PtAu2Al (I4/mcm)

PtAu2Al was built from PtPd2Al (I4/mcm; itself a constructed crystal) by replacing Pd by Au.

Method
Structure relaxed by r2SCAN in our DFT code. Relaxed separately: the hybrid HSE06 (our DFT code), PBEsol (VASP) and the machine-learned potential MACE-MPA-0.

Computing times, on virtual CPUs of a shared AMD EPYC server
Method | k-points | One run
r2SCAN (our DFT code) | 9×9×9 | 70 s on 1 CPU
r2SCAN (VASP) | 9×9×9 | not given
PBEsol (VASP) | 9×9×9 | not given
r2SCAN+SOC (our DFT code) | 9×9×9 | 95 s on 2 CPUs
HSE06 (our DFT code) | 7×7×7 | 59 s on 8 CPUs
HISS (our DFT code) | 7×7×7 | 45 s on 8 CPUs
MACE-MPA-0 | n/a | under 1 s on 1 CPU
One run is the wall time to compute the 8-atom cell from scratch, at fixed geometry with those k-points, plus any analysis of its bands, orbitals and charges, which differs between methods.

A machine-learned potential finds that this structure, once disturbed, distorts and gains at least 20 meV per atom. HSE06 tends to make a metal's bands too wide and its moments too large, so a GGA is often nearer to measurement. The density of states is a broadened average over interpolated bands, and can be 20% or more from the value at the Fermi level itself.

Structure
The crystal is tetragonal (I4/mcm). Its primitive cell in extended XYZ format, in Å:
8
Lattice="-2.7548 2.7548 4.2285 2.7548 -2.7548 4.2285 2.7548 2.7548 -4.2285" pbc="T T T"
Al 0 2.755 2.114
Al 2.755 0 2.114
Au 1.086 3.841 0
Au 1.668 -1.086 4.229
Au 1.668 1.086 0
Au 1.086 1.668 4.229
Pt 0 0 2.114
Pt 0 0 6.343

Properties
Property | Method and value
Formation energy (eV/atom) | r2SCAN gives −0.361, HSE06 gives −0.423, PBEsol gives −0.387, MACE-MPA-0 gives −0.370
Volume per atom (Å³) | r2SCAN gives 16.04, HSE06 gives 16.01, PBEsol gives 15.72, MACE-MPA-0 gives 16.35
Density of states within 0.4 eV of E_F (states/eV per atom) | r2SCAN gives 0.36, HSE06 gives 0.31, PBEsol gives 0.40

It has no band gap in r2SCAN. It has none in HSE06 or HISS either. The force field EAM has no result, as it relaxes the crystal to another structure.

Stability
At 0 K, MACE-MPA-0 finds it unstable, with imaginary vibration at the zone centre (down to 27i cm⁻¹).